Relaxed structures: amorphous SiO2/HfO2 with an oxide layer of 75% Nd and 25% Ge

Each slab has the added oxide between SiO2 below and HfO2 above. Learned potentials melted, quenched and relaxed it. DFT then relaxed only its middle, for up to 12 steps.

A slab (Ge2Hf24Nd6O109Si24), relaxed in r2SCAN:
165
Lattice="10.5 0 0 0 10.5 0 0 0 30" pbc="T T F"
O 1.678 7.81 5.445
O 2.26 10.498 5.677
O 1.025 2.388 5.887
O 1.518 5.007 5.942
O 9.948 6.637 5.91
O 4.038 8.484 6.097
O 7.526 5.428 6.216
Si 1.042 6.544 6.226
Si 2.509 8.99 6.203
O 3.497 2.172 6.542
Si 2.102 1.363 6.553
O 5.747 3.474 6.617
O 9.637 4.157 6.635
O 5.216 6.1 6.577
O 5.687 0.768 6.702
Si 0.705 3.779 6.662
Si 9.001 5.64 6.764
Si 6.244 4.941 7.063
Si 4.938 7.596 7.105
Si 4.978 2.168 7.157
O 6.199 8.6 7.377
O 1.365 6.654 7.825
O 2.074 9.091 7.755
Si 6.011 10.142 7.844
O 1.629 1.094 8.101
O 0.963 3.523 8.264
O 8.922 6.267 8.256
O 7.383 0.137 8.511
O 4.189 7.248 8.473
O 9.574 1.588 8.561
O 6.573 4.87 8.67
O 4.911 2.234 8.8
Si 1.471 7.997 8.751
Si 0.591 2.062 8.904
O 4.709 10.22 8.869
O 10.448 8.305 9.178
Si 8.236 1.189 9.38
O 7.36 2.528 9.457
Si 9.222 7.269 9.472
Si 4.603 1.026 9.842
O 7.755 7.913 9.793
Si 6.808 3.932 9.981
Si 3.853 7.113 10.02
O 2.41 7.887 10.09
O 3.129 1.053 10.452
O 0.831 2.193 10.493
O 3.543 5.605 10.473
O 9.672 6.474 10.815
O 5.177 7.61 10.843
O 8.525 0.596 10.87
O 5.503 3.983 10.945
O 8.054 4.43 10.872
O 5.649 1.161 11.069
Si 6.777 7.814 11.089
Si 2.187 2.002 11.339
Si 4.118 4.566 11.57
O 2.978 3.37 11.732
Si 8.636 5.636 11.739
O 6.902 9.204 11.849
O 7.349 6.619 12.053
Si 8.064 10.287 12.213
Si 5.537 1.118 12.706
O 1.806 1.244 12.715
O 4.402 10.444 12.913
O 9.439 5.05 12.988
O 4.205 5.229 13.034
O 9.28 9.617 12.972
O 7.08 0.711 13.239
O 5.091 2.396 13.526
Ge 2.887 0.269 13.716
O 2.256 9.25 14.304
Si 10.186 4.963 14.427
O 1.218 4.596 14.466
Nd 3.323 3.492 14.581
Nd 4.971 6.793 14.7
Nd 10.47 9.124 14.788
O 7.122 6.161 14.905
O 9.809 6.483 15.065
O 2.948 1.191 15.191
O 5.335 9.091 15.199
O 9.799 0.731 15.313
O 9.286 3.827 15.278
Si 8.319 6.919 15.681
O 8.336 8.525 15.743
O 4.826 4.671 15.807
Nd 6.889 10.437 15.851
Ge 9.745 2.272 16.057
Nd 6.865 4.275 16.542
Nd 3.459 9.588 16.461
O 8.174 2.15 16.915
O 4.335 7.377 16.915
O 5.019 0.88 17.04
O 1.504 8.204 16.989
O 8.167 6.236 17.133
O 0.546 2.579 17.165
O 6.917 0.017 18.543
Hf 1.118 7.133 18.536
O 2.813 0.3 18.574
O 3.031 2.926 18.587
O 6.238 5.318 18.579
O 9.808 8.281 18.647
O 6.362 2.73 18.694
O 10.118 5.705 18.701
Hf 4.792 6.793 18.695
O 9.972 0.666 18.766
Hf 1.306 1.742 18.8
Hf 4.617 1.682 18.802
O 2.853 5.918 18.766
O 6.557 7.903 18.802
Hf 8.118 1.585 18.938
Hf 8.323 6.986 19.041
O 4.416 8.464 19.856
O 8.421 3.266 20.034
O 1.371 8.481 20.047
O 1.048 3.219 20.112
Hf 6.357 4.204 20.236
Hf 2.94 4.428 20.17
Hf 6.485 9.441 20.152
Hf 9.954 9.648 20.175
Hf 10.033 4.533 20.297
Hf 2.928 9.707 20.294
O 4.767 0.437 20.532
O 4.638 3.196 20.465
O 8.256 8.489 20.56
O 1.228 0.507 20.672
O 8.197 0.497 20.704
O 4.727 5.704 20.657
O 8.199 5.728 20.661
O 1.236 5.689 20.773
O 2.967 4.574 22.342
O 6.47 4.574 22.344
O 9.97 4.576 22.346
O 2.969 9.824 22.331
O 6.467 9.827 22.332
O 9.97 9.829 22.33
O 2.968 1.85 22.526
O 6.469 1.851 22.529
O 9.969 1.855 22.527
O 2.969 7.098 22.537
O 6.47 7.099 22.535
O 9.97 7.101 22.526
Hf 1.218 0.736 22.813
Hf 4.718 0.734 22.812
Hf 8.219 0.737 22.812
Hf 1.218 5.984 22.826
Hf 4.719 5.984 22.827
Hf 8.22 5.983 22.828
Hf 2.969 3.316 23.922
Hf 6.469 3.316 23.924
Hf 9.969 3.317 23.925
Hf 2.969 8.573 23.918
Hf 6.47 8.573 23.918
Hf 9.97 8.571 23.913
O 1.219 2.167 24.344
O 4.717 2.168 24.342
O 8.219 2.167 24.346
O 1.22 4.61 24.298
O 4.718 4.61 24.297
O 8.218 4.609 24.3
O 1.214 7.422 24.348
O 8.223 7.424 24.348
O 1.218 9.862 24.284
O 4.717 9.863 24.285
O 8.216 9.863 24.281
O 4.72 7.423 24.351

A slab (Ge2Hf24Nd6O109Si24), relaxed in r2SCAN:
165
Lattice="10.5 0 0 0 10.5 0 0 0 30" pbc="T T F"
O 0.426 2.668 5.445
O 5.72 2.302 5.51
O 3.056 2.138 5.567
O 8.345 2.953 5.598
O 6.562 4.777 6.076
Si 6.883 3.196 6.205
Si 9.728 3.36 6.306
Si 4.426 1.811 6.358
Si 1.737 2.535 6.401
O 10.031 4.957 6.431
O 4.343 6.039 6.4
O 3.531 8.483 6.478
O 1.696 6.511 6.579
O 4.562 0.267 6.735
Si 3.181 6.99 6.98
Si 5.746 5.693 7.125
O 1.871 3.975 7.169
Si 0.891 5.282 7.271
O 1.403 1.349 7.477
O 6.633 6.939 7.613
Si 4.098 9.515 7.601
O 4.299 2.592 7.781
O 6.863 2.815 7.8
O 9.836 2.84 7.86
O 9.449 0.381 8.335
Si 0.095 1.511 8.433
O 5.412 4.876 8.486
O 5.341 8.984 8.49
Si 5.512 3.273 8.6
O 3.284 7.019 8.615
O 7.892 8.933 8.662
O 0.522 5.616 8.809
Si 6.588 8.017 8.817
O 2.936 9.624 8.753
Si 8.504 10.196 9.448
Si 2.757 8.228 9.618
O 7.345 0.724 9.909
O 0.55 1.768 9.938
O 5.683 2.761 10.122
O 1.318 7.696 10.206
Si 0.617 6.192 10.283
O 6.397 7.456 10.311
Si 6.242 1.418 10.844
O 9.601 6.262 10.805
O 9.309 9.735 10.788
O 4.989 0.411 10.995
O 2.701 3.004 10.981
O 3.533 8.656 10.978
Si 1.537 1.856 11.211
O 2.283 0.383 11.28
O 1.396 5.209 11.29
Si 3.731 10.166 11.61
Si 2.686 4.396 11.826
O 3.896 5.49 11.763
Si 6.564 7.591 11.92
O 6.889 1.696 12.304
O 7.287 9.017 12.296
Si 8.874 9.351 12.326
O 7.526 6.389 12.404
Si 9.14 6.357 12.362
O 0.71 2.121 12.53
O 5.183 7.569 12.716
O 9.664 7.922 12.704
Si 3.962 6.563 13.048
Nd 1.363 9.092 13.137
O 3.666 10.004 13.195
O 2.507 7.167 13.338
O 2.775 3.924 13.41
O 9.794 5.324 13.351
O 9.549 10.349 13.359
O 5.456 3.421 13.605
Si 6.537 2.206 13.808
Si 4.156 4.104 14.285
O 4.45 5.689 14.348
Nd 10.101 1.937 14.428
O 7.826 2.68 14.671
O 5.795 1.191 14.832
O 1.558 0.212 14.889
Nd 0.261 5.949 15.262
O 0.769 8.241 15.34
Nd 3.968 10.495 15.421
O 0.702 3.632 15.706
O 3.969 3.458 15.762
O 8.79 6.967 15.964
O 4.157 8.327 16.006
Ge 0.781 9.761 16.171
O 9.955 0.318 16.612
O 2.353 5.771 16.644
Nd 6.207 2.77 16.776
Hf 2.189 3.67 16.921
O 2.281 1.657 17.211
Hf 3.1 7.468 17.312
O 2.061 9.356 17.374
O 4.788 1.111 17.623
Ge 9.095 7.154 17.615
O 7.497 1.196 17.831
O 10.272 5.886 17.936
O 9.932 8.627 18.276
Hf 9.174 0.158 18.506
O 7.341 4.137 18.535
O 4.632 4.167 18.546
Hf 2.808 0.413 18.605
O 1.212 3.872 18.695
O 4.458 6.921 18.726
O 7.701 6.858 18.675
O 4.359 9.53 18.806
O 7.567 9.467 18.924
Hf 6.04 0.337 19.034
Hf 6.036 5.676 19.121
O 0.776 0.205 19.271
O 1.828 7.201 19.433
Hf 0.607 5.573 19.7
O 9.088 1.76 19.812
O 3.061 1.749 20.075
O 6.04 2.016 20.153
Hf 7.8 3.202 20.227
Hf 0.706 8.74 20.201
Hf 4.22 3.338 20.311
Nd 0.762 2.369 20.354
Hf 7.978 8.104 20.388
Hf 4.429 8.304 20.37
O 9.818 7.105 20.468
O 6.14 7.117 20.627
O 9.61 4.326 20.722
O 2.545 4.477 20.835
O 6.027 4.51 20.814
O 2.596 9.448 20.77
O 5.905 9.681 20.831
O 9.411 9.661 20.793
O 0.785 8.489 22.448
O 4.286 8.489 22.449
O 0.785 3.237 22.459
O 4.287 3.237 22.455
O 7.795 3.235 22.459
O 7.79 8.484 22.451
O 0.785 0.515 22.642
O 4.289 0.515 22.645
O 7.788 0.512 22.64
O 0.783 5.762 22.651
O 4.285 5.762 22.652
O 7.787 5.761 22.651
Hf 2.533 4.648 22.941
Hf 6.036 4.65 22.942
Hf 9.535 4.644 22.945
Hf 2.535 9.901 22.929
Hf 6.037 9.898 22.932
Hf 9.536 9.895 22.928
Hf 0.785 1.98 24.038
Hf 4.288 1.984 24.037
Hf 7.789 1.977 24.038
Hf 0.784 7.236 24.034
Hf 4.283 7.237 24.035
Hf 7.786 7.234 24.037
O 2.537 3.275 24.412
O 6.035 3.276 24.412
O 9.537 3.272 24.42
O 2.532 8.528 24.401
O 6.032 8.53 24.407
O 9.536 8.527 24.407
O 2.536 0.834 24.457
O 6.04 0.833 24.461
O 9.534 0.829 24.458
O 2.533 6.087 24.465
O 6.035 6.089 24.464
O 9.533 6.085 24.468

A slab (Ge2Hf24Nd6O109Si24), relaxed in r2SCAN:
165
Lattice="10.5 0 0 0 10.5 0 0 0 30" pbc="T T F"
O 8.34 2.939 5.431
O 9.342 5.638 5.67
O 2.795 9.296 5.861
O 4.373 0.968 6.019
O 0.444 3.66 6.029
O 0.24 7.899 5.995
Si 9.357 4.074 6.117
O 2.63 5.498 6.135
O 7.881 7.636 6.391
O 5.598 9.187 6.441
Si 9.432 7.019 6.538
O 2.979 3.093 6.636
O 5.832 3.13 6.559
Si 4.148 9.952 6.566
O 5.072 6.774 6.729
Si 1.552 8.604 6.734
Si 7.42 2.819 6.839
Si 1.805 4.212 6.761
Si 4.413 2.364 6.867
Si 6.339 7.835 7.005
Si 3.541 6.37 7.184
O 8.438 3.956 7.515
O 2.469 7.542 7.598
O 0.802 9.751 7.597
O 7.462 1.465 7.772
O 9.897 6.681 8.078
O 1.189 4.68 8.218
O 3.784 10.035 8.159
O 4.423 2.023 8.456
O 3.766 5.393 8.458
O 6.7 7.83 8.583
Si 0.62 0.262 8.837
O 9.77 1.144 8.823
O 1.883 1.278 8.837
Si 3.447 0.871 9.02
Si 0.252 5.694 9.079
Si 8.202 1.289 9.227
O 6.458 4.795 9.495
Si 4.822 5.236 9.742
O 7.559 10.417 9.716
O 9.418 4.961 9.767
Si 6.396 7.561 10.149
O 1.118 6.376 10.242
O 0.462 9.886 10.218
O 8.044 2.422 10.315
Si 7.883 5.185 10.284
O 5.009 6.764 10.293
O 3.792 0.7 10.602
O 7.692 6.736 10.671
O 4.177 4.329 10.868
O 6.286 8.791 11.163
O 10.497 2.889 11.322
Si 7.233 10.08 11.26
Si 8.932 3.022 11.552
O 7.953 4.366 11.735
Si 10.322 9.586 11.691
O 6.273 0.732 11.873
Nd 2.202 3.392 11.911
Si 1.051 6.719 11.856
O 8.711 9.848 11.892
Si 4.637 0.856 12.024
O 0.138 8.048 12.056
O 2.566 7.049 12.38
O 4.276 2.288 12.64
O 0.502 0.139 12.744
O 0.637 5.386 12.651
O 8.667 2.19 12.94
O 4.162 10.158 13.012
Nd 5.596 4.243 13.219
Ge 10.18 1.527 13.536
O 3.213 4.634 13.523
Si 3.141 6.252 13.68
O 4.733 6.564 13.784
O 1.081 2.524 13.928
O 7.112 6.132 14.321
O 6.033 8.719 14.335
Si 4.83 9.809 14.48
Si 5.953 7.159 14.737
O 5.505 0.648 15.036
Nd 0.599 4.831 15.007
O 2.332 6.52 15.032
O 9.833 0.813 15.082
O 5.996 3.698 15.376
O 3.598 9.306 15.396
Nd 1.806 0.348 15.494
O 9.208 3.658 15.765
O 9.778 6.433 15.936
O 5.633 6.948 16.33
O 3.419 2.072 16.404
Hf 5.589 2.08 16.355
Nd 7.747 5.422 16.453
O 0.998 8.863 16.473
Hf 9.298 1.971 16.71
Nd 2.938 7.547 16.991
O 7.42 1.64 17.057
O 1.365 4.156 17.186
O 7.907 7.975 17.227
O 0.628 1.04 17.293
Hf 10.05 7.852 17.365
Hf 3.023 3.271 17.953
Ge 6.372 7.905 18.074
O 4.743 8.656 18.054
O 3.729 5.326 18.191
O 5.068 2.65 18.324
O 1.005 6.796 18.271
O 9.744 2.946 18.506
O 9.089 5.804 18.516
O 9.81 9.567 18.718
Hf 0.413 4.886 18.831
O 6.494 6.408 19.047
Hf 1.019 0.461 19.122
O 2.146 2.09 19.24
O 2.532 9.685 19.174
O 6.629 9.132 19.503
Hf 4.365 9.439 19.921
O 7.428 1.194 20.079
Hf 5.764 2.463 20.15
O 7.291 3.869 20.134
O 1.92 4.849 20.075
Hf 3.665 5.71 20.128
Hf 8.884 2.585 20.245
Hf 8.083 5.886 20.22
Hf 8.443 9.645 20.168
O 10.006 0.787 20.644
O 8.98 7.721 20.599
O 4.78 0.757 20.691
O 4.697 4.157 20.727
O 9.756 4.441 20.684
O 4.336 7.62 20.689
O 3.277 2.501 22.362
O 8.528 2.501 22.352
O 3.278 6 22.363
O 8.529 6 22.352
O 3.277 9.502 22.363
O 8.528 9.502 22.353
O 0.555 2.498 22.552
O 5.803 2.496 22.557
O 0.556 5.998 22.55
O 5.803 5.995 22.555
O 0.554 9.496 22.554
O 5.803 9.496 22.557
Hf 4.69 0.747 22.849
Hf 9.942 0.747 22.837
Hf 4.69 4.246 22.849
Hf 9.942 4.247 22.837
Hf 4.691 7.746 22.847
Hf 9.942 7.746 22.837
Hf 2.025 2.496 23.945
Hf 7.279 2.495 23.939
Hf 2.024 5.996 23.944
Hf 7.278 5.995 23.938
Hf 2.025 9.495 23.945
Hf 7.279 9.495 23.939
O 3.319 0.75 24.322
O 8.572 0.749 24.309
O 3.319 4.247 24.32
O 8.572 4.248 24.307
O 3.319 7.749 24.319
O 8.571 7.748 24.307
O 0.878 0.746 24.365
O 6.132 0.746 24.37
O 0.878 4.248 24.366
O 6.132 4.246 24.37
O 0.877 7.745 24.367
O 6.131 7.745 24.37

A slab (Ge2Hf24Nd6O109Si24), relaxed in r2SCAN:
165
Lattice="10.5 0 0 0 10.5 0 0 0 29" pbc="T T F"
O 6.88 1.986 5.144
O 9.453 3.037 5.133
O 0.9 5.006 5.237
O 8.8 5.603 5.358
O 7.811 8.13 5.379
O 8.746 0.333 5.516
O 3.539 5.602 5.535
O 6.226 5.941 5.637
Si 8.409 1.913 5.719
O 1.839 7.519 5.747
O 4.389 0.881 5.796
O 4.967 3.49 5.842
Si 9.922 4.499 5.753
Si 2.026 5.938 6
Si 7.684 6.596 5.98
O 2.057 10.131 6.048
Si 5.539 1.998 6.066
O 10.185 8.838 6.066
Si 8.664 9.329 6.127
Si 4.941 5.082 6.153
Si 1.22 8.806 6.49
Si 3.386 0.126 6.837
O 8.416 2.32 7.291
O 10.035 4.465 7.382
O 3.985 9.291 7.523
O 5.978 1.661 7.612
O 1.813 5.718 7.601
O 7.998 6.759 7.594
O 8.048 9.364 7.647
O 4.933 5.23 7.757
O 3.024 1.074 8.081
O 1.264 8.725 8.112
O 1.68 3.224 8.179
Si 0.859 4.606 8.296
O 5.887 7.891 8.306
Si 7.259 2.281 8.406
Si 7.469 8.053 8.446
Si 4.512 8.521 8.824
Si 2.754 2.368 8.98
O 6.729 3.697 9.064
Si 5.208 4.356 9.075
O 4.122 3.204 9.227
O 10.243 0.018 9.349
O 3.657 7.337 9.496
Si 0.747 9.236 9.532
O 7.85 1.293 9.567
O 0.519 4.987 9.806
O 7.782 7.794 9.989
O 4.803 9.634 10.02
O 10.359 8.017 10.187
Si 9.123 0.649 10.355
O 2.181 1.93 10.401
O 5.193 5.359 10.376
O 1.892 9.504 10.618
Si 4.164 6.607 10.882
Si 8.973 8.261 10.979
O 8.708 9.83 11.31
O 9.727 1.674 11.405
O 5.301 7.656 11.565
Si 4.951 9.287 11.604
Nd 7.341 5.475 11.748
O 2.953 6.172 11.761
Nd 0.666 5.795 11.914
Si 2.576 1.933 11.961
O 4.212 1.898 12.011
O 8.878 7.309 12.24
O 6.885 2.515 12.313
Si 2.011 9.559 12.271
O 5.898 10.407 12.346
O 9.163 4.399 12.436
O 3.617 9.304 12.533
O 1.857 0.64 12.645
O 1.934 3.253 12.636
Si 5.646 1.551 12.727
Hf 8.93 2.481 12.994
O 1.043 8.497 12.976
O 6.336 5.609 13.572
O 1.219 5.256 14.169
Nd 8.835 9.125 14.173
O 8.3 1.072 14.26
O 5.322 1.627 14.322
Ge 1.502 3.55 14.366
O 10.415 2.745 14.514
O 6.751 8.471 14.82
O 9.774 7.231 15.041
O 4.121 7.479 14.999
Hf 5.878 6.591 15.153
Nd 1.833 7.319 15.158
Nd 4.71 9.726 15.24
O 2.858 3.057 15.335
O 2.343 9.814 15.258
O 10.15 10.235 15.76
Hf 4.823 2.817 15.908
O 5.121 4.873 16.061
Si 1.155 10.026 16.346
Nd 8.982 1.818 16.385
Hf 9.493 6.027 16.536
O 6.757 2.991 16.743
O 7.348 6.2 16.663
O 4.694 1.023 16.859
O 0.947 6.109 16.994
O 9.7 4 17.125
O 1.242 8.606 17.148
O 1.354 0.731 17.422
O 5.332 8.649 17.356
Hf 6.328 4.726 17.832
O 7.345 10.265 17.915
O 9.317 7.259 18.092
O 4.47 3.942 18.429
Hf 7.408 8.135 18.404
Hf 5.209 0.271 18.631
Hf 1.014 7.213 18.692
O 9.245 1.841 18.827
O 3.032 6.947 18.8
Ge 4.498 7.881 18.828
O 5.877 6.589 18.863
O 3.53 9.58 18.908
Hf 9.697 3.816 19.134
O 7.908 4.568 19.099
Hf 1.934 0.242 19.238
O 3.65 1.555 19.382
Hf 8.16 0.412 19.678
O 6.388 1.527 19.734
Hf 3.135 3.355 19.69
O 0.681 5.275 19.667
O 5.799 8.954 19.742
O 1.243 2.22 19.764
O 8.376 8.966 19.85
O 0.914 9.066 19.752
O 4.579 0.202 21.389
O 9.828 0.2 21.386
O 4.578 3.7 21.39
O 9.827 3.695 21.381
O 4.578 7.2 21.389
O 9.826 7.198 21.382
O 1.859 0.199 21.58
O 7.109 0.204 21.584
O 1.858 3.701 21.577
O 7.107 3.702 21.583
O 1.857 7.199 21.581
O 7.107 7.203 21.589
Hf 0.743 1.949 21.863
Hf 5.993 1.953 21.873
Hf 0.745 5.448 21.863
Hf 5.995 5.452 21.874
Hf 0.745 8.949 21.865
Hf 5.996 8.954 21.872
Hf 3.331 0.199 22.972
Hf 8.582 0.202 22.972
Hf 3.329 3.699 22.972
Hf 8.583 3.7 22.97
Hf 3.332 7.199 22.973
Hf 8.585 7.2 22.973
O 4.629 1.95 23.349
O 9.881 1.95 23.342
O 9.881 5.448 23.338
O 4.63 5.451 23.348
O 4.629 8.949 23.345
O 9.881 8.945 23.341
O 2.186 1.952 23.388
O 7.438 1.953 23.397
O 2.186 5.449 23.394
O 7.44 5.451 23.399
O 2.187 8.95 23.395
O 7.439 8.956 23.399

A slab (Ge2Hf24Nd6O109Si24), relaxed in r2SCAN:
165
Lattice="10.5 0 0 0 10.5 0 0 0 30" pbc="T T F"
O 8.882 0.385 5.274
O 0.942 1.291 5.367
O 3.593 0.827 5.501
O 0.524 9.231 5.496
O 6.196 0.616 5.586
O 0.556 6.672 5.728
Si 10.387 0.167 5.854
O 2.601 3.229 6.009
Si 7.65 1.052 6.119
Si 2.325 1.642 6.11
O 7.774 2.646 6.066
O 9.667 4.363 6.225
O 2.803 8.039 6.233
Si 1.197 8.036 6.349
O 5.389 7.23 6.416
Si 4.857 0.524 6.484
O 7.023 5.058 6.489
Si 8.195 3.984 6.846
O 4.294 5.002 6.82
Si 0.125 5.529 6.794
Si 5.708 5.776 7.077
Si 4.173 8.086 7.093
Si 2.924 4.26 7.224
O 4.696 9.592 7.186
O 10.269 0.291 7.464
O 1.544 5.079 7.454
O 7.701 0.554 7.671
O 2.305 1.253 7.713
O 4.858 1.587 7.742
O 9.619 6.216 7.888
O 0.794 8.129 7.946
O 8.339 3.732 8.442
O 8.791 8.791 8.368
Si 8.999 10.402 8.374
Si 3.509 1.893 8.62
O 3.242 3.494 8.629
O 3.883 7.493 8.587
Si 9.894 7.629 8.625
O 5.988 5.991 8.665
Si 5.141 7.082 9.558
O 9.13 0.33 9.937
Si 7.942 3.869 9.998
O 3.612 1.25 10.059
O 5.885 8.37 10.072
O 10.171 7.325 10.206
O 6.362 3.945 10.372
O 8.568 5.265 10.504
O 4.635 6.095 10.747
O 8.597 2.681 10.872
Nd 4.909 10.188 11.008
Si 8.38 1.081 11.184
Si 9.675 6.164 11.203
Si 5.459 4.865 11.34
O 6.858 0.733 11.436
O 0.354 5.227 11.811
O 4.33 3.95 12.019
O 3.568 8.75 12.209
O 8.917 6.928 12.44
O 6.432 5.48 12.547
O 9.139 0.813 12.644
O 1.811 3.089 12.569
Si 3.413 2.994 12.893
Si 0.653 4.169 12.999
O 4.073 1.536 13.069
Si 7.553 6.525 13.228
O 6.744 7.835 13.637
O 9.811 3.548 13.672
Si 3.649 8.899 13.766
Nd 10.39 9.742 13.984
O 6.315 2.777 14.141
O 4.936 9.959 14.109
O 1.34 5.089 14.237
Hf 8.366 2.008 14.311
Ge 5.345 1.243 14.399
O 3.534 3.703 14.396
O 2.211 9.357 14.439
O 7.928 5.617 14.518
O 4.224 7.756 14.823
O 6.964 0.472 14.934
Nd 5.686 5 14.979
O 9.938 1.082 15.142
Si 2.369 4.373 15.342
Hf 6.347 8.814 15.34
O 8.655 8.809 15.418
Nd 9.741 4.916 15.795
O 4.267 1.503 15.857
O 8.24 3.102 16.049
O 1.333 3.451 16.155
O 3.364 5.324 16.212
O 0.04 7.006 16.166
O 6.542 7.037 16.453
O 0.453 9.469 16.475
Nd 2.741 8.416 16.631
Si 9.746 8.354 16.553
O 5.031 9.338 16.937
Nd 0.631 1.279 17.073
O 5.643 3.76 17.056
Ge 4.683 2.266 17.346
Hf 7.657 3.011 17.98
O 8.64 4.88 18.02
O 8.985 8.23 17.991
O 8.97 1.546 18.069
O 2.83 10.307 18.144
O 3.347 3.109 18.186
Hf 4.143 5.147 18.201
O 5.951 1.449 18.265
O 2.908 6.747 18.399
Hf 7.204 6.975 18.38
O 5.877 5.621 18.848
Hf 5.09 9.968 18.821
O 0.393 3.072 19.061
O 6.466 8.614 19.086
O 0.278 10.284 19.148
O 0.179 6.657 19.351
Hf 9.744 4.912 19.852
Hf 9.803 8.538 19.911
Hf 9.74 1.404 19.991
O 3.9 8.806 20.039
O 3.793 1.294 20.108
Hf 2.264 3.082 20.11
O 8.271 3.16 20.065
O 3.618 4.881 20.116
Hf 2.241 10.236 20.11
Hf 2.059 6.613 20.217
O 8.275 6.651 20.201
O 8.526 10.22 20.389
O 1.262 8.48 20.632
O 1.189 4.802 20.66
O 1.239 1.446 20.764
O 5.768 10.247 21.283
O 5.72 3.222 21.395
O 5.689 6.714 21.471
O 9.164 4.893 21.843
O 9.132 1.593 21.927
O 9.189 8.349 21.886
Hf 4.74 1.466 21.953
O 3.244 3.172 21.973
Hf 4.772 4.959 21.966
O 3.23 6.761 21.953
Hf 4.758 8.484 21.951
O 3.27 10.194 22.034
Hf 7.66 3.211 22.249
Hf 7.659 6.715 22.249
Hf 7.66 10.212 22.252
O 6.77 1.462 22.874
O 0.745 3.202 22.905
O 6.771 4.962 22.867
O 0.744 6.708 22.908
O 6.769 8.462 22.876
O 0.744 10.206 22.917
Hf 10.182 1.46 23.622
Hf 10.184 4.961 23.609
Hf 10.182 8.46 23.617
O 3.822 1.458 23.795
Hf 2.496 3.207 23.842
O 3.824 4.962 23.793
Hf 2.497 6.709 23.844
O 3.826 8.46 23.805
Hf 2.497 10.206 23.847
O 8.968 3.21 23.968
O 8.966 6.704 23.964
O 8.965 10.206 23.974
O 1.456 1.46 24.691
O 1.457 4.955 24.681
O 1.455 8.455 24.689
